Relaxed structures from a DFT study of an adatom of H on free-standing monolayer WSe2 (2H) under 4% biaxial tension

They can include metastable forms and reference structures, such as a clean host or a free molecule. Learned potentials proposed many of the starting structures, and made any amorphous part.

A slab (HSe72W36, charge -2, net moment 1 μB), relaxed in r2SCAN+rVV10:
109
Lattice="20.5869 0 0 -10.2934 17.8287 0 0 0 19" pbc="T T F"
Se 10.294 1.986 7.748
Se 8.58 4.956 7.748
Se 12.009 4.956 7.748
Se -3.431 7.934 7.747
Se 3.433 7.934 7.747
Se 6.865 7.925 7.749
Se 10.294 7.925 7.748
Se 13.724 7.925 7.748
Se -5.14 10.894 7.746
Se -1.712 10.9 7.744
Se 1.713 10.9 7.744
Se 5.142 10.894 7.746
Se 0.001 13.867 7.743
Se -1.709 16.839 7.746
Se 1.71 16.839 7.746
Se 3.438 1.988 7.779
Se 6.865 1.984 7.76
Se 13.724 1.984 7.76
Se 17.151 1.987 7.779
Se -1.717 4.971 7.769
Se 1.718 4.971 7.769
Se 5.148 4.957 7.761
Se 15.441 4.957 7.761
Se 0.001 7.936 7.753
Se 8.577 10.896 7.76
Se 12.011 10.896 7.76
Se -6.85 13.86 7.769
Se -3.423 13.866 7.753
Se 3.424 13.866 7.753
Se 6.851 13.86 7.769
Se 10.294 13.861 7.778
Se -5.133 16.836 7.769
Se 5.134 16.836 7.769
Se 0.001 1.971 7.893
Se -8.59 16.847 7.891
Se 8.591 16.846 7.891
W 3.507 0.028 9.413
W 10.294 0.002 9.362
W 17.08 0.027 9.413
W 1.777 3.031 9.413
W 5.153 2.978 9.381
W 8.584 2.978 9.366
W 12.005 2.978 9.366
W 15.436 2.977 9.381
W 18.812 3.03 9.413
W 6.869 5.948 9.366
W 10.294 5.946 9.364
W 13.72 5.948 9.366
W -3.435 5.969 9.373
W 0.001 5.971 9.38
W 3.436 5.969 9.373
W -5.145 8.918 9.362
W -1.717 8.928 9.364
W 1.718 8.928 9.364
W 5.146 8.918 9.362
W 8.579 8.91 9.366
W 12.009 8.91 9.366
W -6.844 11.873 9.372
W -3.423 11.882 9.363
W 0.001 11.889 9.361
W 3.424 11.882 9.363
W 6.845 11.873 9.372
W 10.294 11.881 9.38
W -5.126 14.848 9.379
W 5.127 14.848 9.379
W 8.562 14.779 9.413
W 12.026 14.779 9.412
W -1.706 14.857 9.363
W 1.707 14.857 9.363
W -3.409 17.825 9.373
W 3.41 17.825 9.373
W 0.001 0.002 9.586
Se 3.467 2.004 11.027
Se 6.88 1.985 10.985
Se 10.294 1.984 10.979
Se 13.708 1.985 10.985
Se 17.121 2.004 11.027
Se 0.001 2.161 11.028
Se -1.731 5.015 11.007
Se 1.732 5.016 11.007
Se 5.157 4.969 10.985
Se 8.582 4.957 10.981
Se 12.006 4.957 10.981
Se 15.431 4.969 10.985
Se -3.434 7.945 10.984
Se 3.435 7.945 10.984
Se 6.863 7.926 10.979
Se 10.294 7.922 10.981
Se 13.725 7.926 10.979
Se 0.001 7.953 10.984
Se -5.133 10.887 10.984
Se -1.71 10.902 10.98
Se 1.711 10.902 10.981
Se 5.134 10.887 10.984
Se 8.571 10.882 10.984
Se 12.017 10.882 10.984
Se -6.818 13.826 11.006
Se 6.819 13.826 11.006
Se 10.294 13.827 11.027
Se -3.409 13.857 10.983
Se 0 13.865 10.98
Se 3.41 13.857 10.983
Se -8.424 16.751 11.028
Se -5.088 16.826 11.006
Se -1.699 16.836 10.983
Se 1.7 16.835 10.983
Se 5.089 16.825 11.006
Se 8.425 16.751 11.028
H -10.291 17.825 11.257

A slab (HSe72W36, net moment 1 μB), relaxed in r2SCAN+rVV10:
109
Lattice="20.5869 0 0 -10.2934 17.8287 0 0 0 19" pbc="T T F"
Se 0.047 2.009 7.858
Se 3.45 1.986 7.881
Se 6.87 1.984 7.88
Se 10.293 1.983 7.881
Se 13.714 1.983 7.878
Se 17.125 2.006 7.867
Se -1.71 4.948 7.88
Se 1.729 4.967 7.881
Se 5.156 4.958 7.879
Se 8.582 4.956 7.88
Se 12.009 4.958 7.881
Se 15.436 4.962 7.882
Se -3.428 7.924 7.883
Se 0.003 7.925 7.881
Se 3.438 7.929 7.88
Se 6.867 7.926 7.88
Se 10.296 7.926 7.88
Se 13.726 7.929 7.879
Se -5.144 10.897 7.881
Se -1.713 10.897 7.881
Se 1.717 10.896 7.881
Se 5.148 10.894 7.881
Se 8.582 10.893 7.881
Se 12.014 10.894 7.879
Se -6.86 13.87 7.883
Se -3.429 13.869 7.881
Se 0.002 13.868 7.881
Se 3.433 13.868 7.881
Se 6.859 13.857 7.879
Se 10.3 13.858 7.882
Se -8.579 16.845 7.88
Se -5.144 16.841 7.881
Se -1.714 16.84 7.881
Se 1.717 16.84 7.881
Se 5.151 16.841 7.882
Se 8.584 16.799 7.867
W 0.007 0.017 9.5
W 3.433 0.004 9.5
W 6.865 0.004 9.5
W 10.294 0.002 9.5
W 13.725 0.006 9.5
W 17.157 0.001 9.5
H 18.877 0.994 9.5
W -1.698 2.97 9.5
W 1.74 2.986 9.5
W 5.159 2.979 9.5
W 8.582 2.976 9.5
W 12.007 2.975 9.5
W 15.419 2.982 9.5
W -3.426 5.94 9.5
W 0.004 5.943 9.5
W 6.869 5.947 9.5
W 10.295 5.946 9.5
W 3.444 5.951 9.5
W 13.722 5.952 9.5
W -5.146 8.916 9.5
W -1.712 8.916 9.5
W 1.72 8.915 9.5
W 5.153 8.916 9.5
W 8.581 8.914 9.5
W 12.012 8.916 9.5
W -6.861 11.886 9.5
W -3.429 11.887 9.5
W 0.002 11.886 9.5
W 3.433 11.886 9.5
W 6.864 11.882 9.5
W 10.3 11.88 9.5
W 8.577 14.834 9.5
W -8.578 14.863 9.5
W -5.144 14.86 9.5
W -1.714 14.859 9.5
W 1.718 14.859 9.5
W 5.152 14.855 9.5
Se 0.048 2.009 11.142
Se 3.45 1.986 11.119
Se 6.87 1.984 11.12
Se 10.293 1.983 11.119
Se 13.714 1.983 11.121
Se 17.125 2.006 11.133
Se -1.71 4.948 11.12
Se 1.729 4.967 11.119
Se 5.156 4.958 11.121
Se 8.582 4.956 11.12
Se 12.009 4.958 11.119
Se 15.436 4.962 11.118
Se -3.427 7.924 11.117
Se 0.003 7.925 11.119
Se 3.438 7.929 11.12
Se 6.867 7.926 11.12
Se 10.296 7.926 11.12
Se 13.726 7.929 11.121
Se -5.144 10.897 11.119
Se -1.713 10.897 11.119
Se 1.717 10.896 11.119
Se 5.148 10.894 11.119
Se 8.582 10.893 11.119
Se 12.014 10.894 11.121
Se -6.86 13.87 11.117
Se -3.429 13.869 11.119
Se 0.002 13.868 11.118
Se 3.433 13.868 11.118
Se 6.859 13.857 11.121
Se 10.3 13.858 11.118
Se -8.579 16.845 11.12
Se -5.144 16.841 11.119
Se -1.714 16.84 11.119
Se 1.717 16.84 11.118
Se 5.15 16.841 11.118
Se 8.584 16.799 11.133

A slab (HSe72W36, net moment 1 μB), relaxed in HSE06:
109
Lattice="20.5122 0 0 -10.2561 17.7641 0 0 0 19" pbc="T T F"
Se 0.041 1.997 7.865
Se 3.433 1.977 7.885
Se 6.843 1.975 7.883
Se 10.254 1.973 7.884
Se 13.664 1.975 7.882
Se 17.064 1.997 7.874
Se -1.706 4.933 7.882
Se 1.718 4.947 7.884
Se 5.134 4.937 7.883
Se 8.549 4.935 7.883
Se 11.963 4.937 7.885
Se 15.377 4.943 7.884
Se -3.419 7.894 7.887
Se 0 7.895 7.885
Se 3.422 7.898 7.884
Se 6.839 7.895 7.883
Se 10.256 7.894 7.884
Se 13.674 7.898 7.883
Se -5.129 10.856 7.885
Se -1.709 10.855 7.884
Se 1.708 10.855 7.885
Se 5.126 10.853 7.885
Se 8.548 10.851 7.884
Se 11.967 10.852 7.882
Se -6.837 13.817 7.886
Se -3.418 13.816 7.884
Se 0 13.816 7.885
Se 3.419 13.815 7.885
Se 6.832 13.804 7.882
Se 10.261 13.805 7.885
Se 8.552 16.735 7.87
Se -8.549 16.781 7.882
Se -5.129 16.777 7.885
Se -1.709 16.777 7.884
Se 1.71 16.778 7.886
Se 5.13 16.776 7.885
W 0.005 0.006 9.5
W 3.416 0 9.499
W 6.838 0.002 9.499
W 10.255 0 9.5
W 13.676 0.005 9.5
H 18.806 0.986 9.501
W -1.694 2.966 9.5
W 1.729 2.974 9.499
W 5.138 2.965 9.499
W 8.549 2.962 9.5
W 11.962 2.961 9.5
W 15.361 2.972 9.5
W -3.417 5.916 9.5
W 0.001 5.92 9.5
W 3.427 5.926 9.5
W 6.841 5.923 9.5
W 10.255 5.922 9.5
W 13.672 5.928 9.5
W -1.708 8.882 9.5
W 1.71 8.882 9.5
W 5.131 8.881 9.5
W 8.547 8.879 9.5
W 11.965 8.881 9.5
W 15.381 8.882 9.5
W -3.419 11.843 9.5
W -0.001 11.842 9.5
W 3.417 11.842 9.5
W 6.837 11.837 9.5
W 10.26 11.834 9.499
W 13.673 11.841 9.499
W -8.548 14.808 9.499
W -5.127 14.803 9.499
W -1.71 14.803 9.5
W 1.711 14.803 9.5
W 5.13 14.799 9.5
W 8.544 14.779 9.499
W 6.839 17.757 9.5
Se 0.042 1.997 11.135
Se 3.433 1.976 11.114
Se 6.843 1.975 11.116
Se 10.254 1.973 11.116
Se 13.664 1.975 11.118
Se 17.063 1.996 11.126
Se -1.706 4.933 11.118
Se 1.719 4.947 11.115
Se 5.135 4.937 11.116
Se 8.548 4.935 11.116
Se 11.963 4.937 11.115
Se 15.377 4.943 11.116
Se -3.419 7.894 11.113
Se 0 7.895 11.115
Se 3.422 7.898 11.115
Se 6.839 7.895 11.116
Se 10.256 7.894 11.116
Se 13.673 7.899 11.117
Se -5.129 10.856 11.115
Se -1.71 10.856 11.115
Se 1.708 10.855 11.115
Se 5.127 10.853 11.115
Se 8.548 10.851 11.115
Se 11.967 10.852 11.117
Se -6.837 13.817 11.113
Se -3.418 13.816 11.115
Se 0 13.816 11.115
Se 3.419 13.815 11.115
Se 6.833 13.804 11.117
Se 10.261 13.805 11.113
Se 8.552 16.734 11.129
Se -8.548 16.78 11.117
Se -5.129 16.777 11.113
Se -1.71 16.777 11.115
Se 1.71 16.778 11.114
Se 5.13 16.776 11.115

A slab (HSe72W36, charge +1), relaxed in rev-vdW-DF2:
109
Lattice="20.6193 0 0 -10.3097 17.8569 0 0 0 19" pbc="T T F"
Se -0.001 1.983 7.839
Se 3.434 1.983 7.791
Se 6.873 1.989 7.765
Se 10.309 1.988 7.758
Se 13.745 1.989 7.765
Se 17.183 1.984 7.79
Se -1.723 4.965 7.776
Se 1.722 4.965 7.777
Se 5.158 4.958 7.766
Se 8.592 4.961 7.758
Se 12.026 4.961 7.758
Se 15.459 4.958 7.766
Se -3.44 7.937 7.759
Se 0 7.937 7.762
Se 3.44 7.937 7.76
Se 6.876 7.934 7.759
Se 10.309 7.934 7.759
Se 13.742 7.934 7.758
Se -5.157 10.909 7.759
Se -1.719 10.912 7.757
Se 1.719 10.912 7.757
Se 5.156 10.909 7.76
Se 8.595 10.909 7.766
Se 12.024 10.909 7.766
Se -6.872 13.882 7.776
Se -3.437 13.888 7.761
Se 0 13.889 7.756
Se 3.436 13.888 7.761
Se 6.871 13.882 7.776
Se 10.309 13.89 7.791
Se -8.594 16.865 7.839
Se -5.15 16.866 7.776
Se -1.717 16.867 7.758
Se 1.715 16.867 7.758
Se 5.148 16.866 7.776
Se 8.591 16.865 7.838
W 3.466 0.002 9.433
W 6.885 0.004 9.402
W 10.309 0.003 9.394
W 13.733 0.004 9.402
W 17.152 0.002 9.432
W 1.735 3.001 9.434
W 5.162 2.98 9.412
W 8.594 2.979 9.397
W 12.024 2.98 9.397
W 15.456 2.98 9.411
W 18.883 3.001 9.433
W -0.001 5.963 9.408
W 3.446 5.96 9.403
W 6.877 5.953 9.398
W 10.309 5.952 9.396
W 13.741 5.953 9.397
W 17.172 5.96 9.403
W -1.721 8.93 9.395
W 1.72 8.93 9.396
W 5.158 8.926 9.396
W 8.592 8.924 9.398
W 12.026 8.924 9.398
W 15.461 8.926 9.395
W -3.436 11.902 9.395
W 0 11.904 9.392
W 3.435 11.902 9.395
W 6.871 11.892 9.403
W 10.309 11.895 9.412
W 13.748 11.891 9.402
W -5.146 14.875 9.407
W -1.716 14.881 9.394
W 1.715 14.881 9.394
W 5.145 14.875 9.407
W 8.577 14.853 9.433
W 12.041 14.853 9.433
W -0.002 -0.001 9.514
Se 6.887 1.988 11.04
Se 10.309 1.986 11.033
Se 13.731 1.988 11.04
Se 5.165 4.969 11.041
Se 8.595 4.962 11.034
Se 12.023 4.962 11.034
Se 15.453 4.97 11.041
Se -3.442 7.945 11.035
Se -0.001 7.95 11.036
Se 3.44 7.945 11.035
Se 6.875 7.935 11.035
Se 10.309 7.932 11.035
Se 13.744 7.935 11.034
Se -5.15 10.904 11.034
Se -1.717 10.913 11.03
Se 1.716 10.913 11.031
Se 5.149 10.904 11.035
Se 8.588 10.898 11.041
Se 12.031 10.898 11.041
Se -3.425 13.882 11.035
Se -0.001 13.887 11.03
Se 3.424 13.882 11.036
Se -1.709 16.864 11.034
Se 1.708 16.864 11.034
Se 3.46 1.997 11.065
Se 17.158 1.997 11.065
Se -0.002 2.126 11.083
Se -1.733 4.999 11.051
Se 1.732 4.999 11.052
Se -6.846 13.857 11.051
Se 6.846 13.857 11.051
Se 10.309 13.862 11.065
Se -8.47 16.793 11.083
Se 8.468 16.795 11.082
Se -5.114 16.857 11.051
Se 5.113 16.857 11.05
H 0.009 0.007 11.244

A slab (HSe72W36, net moment 1 μB), relaxed in rev-vdW-DF2:
109
Lattice="20.6193 0 0 -10.3097 17.8569 0 0 0 19" pbc="T T F"
Se 10.31 1.987 7.745
Se 8.593 4.961 7.744
Se 12.026 4.961 7.745
Se -3.439 7.941 7.744
Se 0 7.941 7.749
Se 3.439 7.941 7.743
Se 6.876 7.935 7.744
Se 10.31 7.934 7.744
Se 13.744 7.935 7.745
Se -5.152 10.909 7.744
Se -1.718 10.913 7.741
Se 1.717 10.913 7.741
Se 5.152 10.909 7.743
Se -3.433 13.886 7.749
Se 0 13.888 7.742
Se 3.432 13.887 7.749
Se -1.714 16.865 7.744
Se 1.713 16.865 7.744
Se 3.44 1.986 7.775
Se 6.875 1.986 7.754
Se 13.744 1.986 7.754
Se 17.18 1.986 7.775
Se -1.722 4.97 7.764
Se 1.722 4.97 7.763
Se 5.158 4.961 7.754
Se 15.461 4.961 7.755
Se 8.593 10.91 7.754
Se 12.027 10.91 7.754
Se -6.867 13.881 7.764
Se 6.866 13.881 7.763
Se 10.31 13.885 7.775
Se -5.145 16.863 7.764
Se 5.145 16.864 7.764
Se 0 1.976 7.856
Se -8.599 16.869 7.857
Se 8.599 16.869 7.856
W 3.489 0.013 9.422
W 6.891 -0.001 9.387
W 10.31 0.001 9.379
W 13.728 -0.001 9.387
W 17.131 0.013 9.422
W 1.756 3.016 9.422
W 5.163 2.98 9.395
W 8.596 2.98 9.382
W 12.024 2.981 9.382
W 15.457 2.98 9.396
W 18.864 3.016 9.422
W -3.445 5.969 9.387
W 0 5.969 9.393
W 3.445 5.969 9.387
W 6.879 5.954 9.381
W 10.31 5.952 9.38
W 13.74 5.954 9.382
W -5.156 8.928 9.379
W -1.721 8.934 9.379
W 1.721 8.934 9.379
W 5.156 8.928 9.378
W 8.593 8.923 9.381
W 12.026 8.923 9.382
W -6.863 11.889 9.387
W -3.433 11.9 9.379
W 0 11.904 9.377
W 3.432 11.9 9.379
W 6.863 11.89 9.386
W 10.31 11.896 9.395
W 8.576 14.829 9.421
W 12.043 14.829 9.422
W -5.14 14.872 9.393
W -1.712 14.88 9.379
W 1.712 14.88 9.379
W 5.14 14.872 9.392
W 0 0 9.551
Se 6.889 1.987 11.021
Se 10.31 1.985 11.015
Se 13.73 1.987 11.021
Se -1.734 5.009 11.036
Se 1.734 5.01 11.036
Se 5.166 4.972 11.02
Se 8.595 4.963 11.017
Se 12.024 4.963 11.017
Se 15.454 4.972 11.021
Se -3.44 7.95 11.018
Se 3.44 7.95 11.017
Se 6.874 7.936 11.015
Se 10.309 7.932 11.016
Se 13.745 7.936 11.015
Se 0 7.955 11.017
Se -5.145 10.903 11.018
Se -1.715 10.914 11.014
Se 1.715 10.914 11.014
Se 5.145 10.903 11.017
Se 8.586 10.897 11.02
Se 12.033 10.897 11.021
Se -6.839 13.851 11.037
Se -3.42 13.879 11.018
Se 0 13.885 11.014
Se 3.42 13.879 11.018
Se 6.838 13.851 11.036
Se -5.105 16.854 11.036
Se -1.705 16.861 11.018
Se 1.705 16.861 11.018
Se 5.105 16.854 11.036
Se 3.467 2.001 11.054
Se 17.153 2.001 11.054
Se 0 2.148 11.064
Se 10.309 13.854 11.053
Se -8.449 16.783 11.065
Se 8.45 16.783 11.064
H 0 0 11.259

A slab (HSe72W36, charge -1), relaxed in rev-vdW-DF2:
109
Lattice="20.6193 0 0 -10.3097 17.8569 0 0 0 19" pbc="T T F"
Se 6.874 1.983 7.73
Se 10.31 1.986 7.716
Se 13.745 1.983 7.73
Se -1.72 4.972 7.739
Se 1.721 4.97 7.74
Se 5.155 4.96 7.73
Se 8.593 4.96 7.715
Se 12.027 4.96 7.715
Se 15.465 4.961 7.73
Se -3.437 7.942 7.712
Se 0 7.942 7.722
Se 3.438 7.942 7.713
Se 6.876 7.935 7.716
Se 10.31 7.935 7.715
Se 13.744 7.935 7.716
Se -5.15 10.908 7.713
Se -1.716 10.913 7.71
Se 1.717 10.913 7.71
Se 5.151 10.909 7.713
Se 8.591 10.912 7.731
Se 12.029 10.912 7.731
Se -6.864 13.88 7.741
Se -3.431 13.885 7.722
Se 0.001 13.886 7.71
Se 3.432 13.885 7.723
Se 6.865 13.881 7.741
Se -5.144 16.861 7.741
Se -1.712 16.862 7.713
Se 1.713 16.862 7.713
Se 5.144 16.86 7.741
Se 3.441 1.985 7.754
Se 17.178 1.987 7.753
Se 10.31 13.883 7.754
Se -0.002 1.962 7.875
Se -8.61 16.873 7.875
Se 8.611 16.877 7.877
W 10.31 5.952 9.349
W -5.153 8.928 9.346
W -1.721 8.937 9.347
W 1.722 8.938 9.347
W 5.154 8.929 9.347
W -3.429 11.896 9.348
W 0 11.904 9.345
W 3.43 11.896 9.348
W -1.708 14.878 9.348
W 1.709 14.878 9.348
W 0.001 17.855 9.347
W 3.512 0.021 9.407
W 17.104 0.023 9.407
W 1.775 3.03 9.405
W 5.161 2.979 9.369
W 8.596 2.98 9.351
W 12.023 2.98 9.351
W 15.458 2.98 9.369
W 18.842 3.033 9.406
W -3.441 5.977 9.359
W 0 5.973 9.367
W 3.442 5.976 9.359
W 6.88 5.954 9.351
W 13.74 5.954 9.351
W 8.593 8.921 9.352
W 12.026 8.921 9.351
W -6.854 11.887 9.359
W 6.855 11.888 9.36
W 10.31 11.896 9.369
W 8.574 14.802 9.407
W 12.048 14.801 9.407
W -5.136 14.869 9.368
W 5.138 14.87 9.368
W -3.413 17.849 9.359
W 3.413 17.848 9.359
W 0.003 0 9.601
Se 3.473 2.005 11.035
Se 6.892 1.985 10.988
Se 10.31 1.984 10.981
Se 13.727 1.985 10.988
Se 17.145 2.006 11.035
Se 0 2.175 11.043
Se -1.735 5.024 11.013
Se 1.736 5.022 11.012
Se 5.165 4.975 10.988
Se 8.596 4.962 10.984
Se 12.024 4.962 10.984
Se 15.454 4.976 10.988
Se 6.873 7.936 10.982
Se 10.31 7.931 10.984
Se 13.747 7.936 10.981
Se -3.439 7.955 10.987
Se 0 7.962 10.985
Se 3.44 7.955 10.986
Se -5.139 10.899 10.987
Se -1.713 10.915 10.981
Se 1.714 10.915 10.982
Se 5.14 10.9 10.987
Se 8.583 10.895 10.989
Se 12.037 10.895 10.989
Se -6.826 13.841 11.014
Se 6.828 13.842 11.014
Se 10.31 13.844 11.036
Se -3.413 13.875 10.985
Se 0.001 13.882 10.982
Se 3.414 13.875 10.985
Se -8.426 16.767 11.044
Se -5.091 16.848 11.014
Se 5.091 16.848 11.014
Se 8.427 16.77 11.043
Se -1.7 16.857 10.987
Se 1.701 16.858 10.987
H 0.002 0.001 11.29
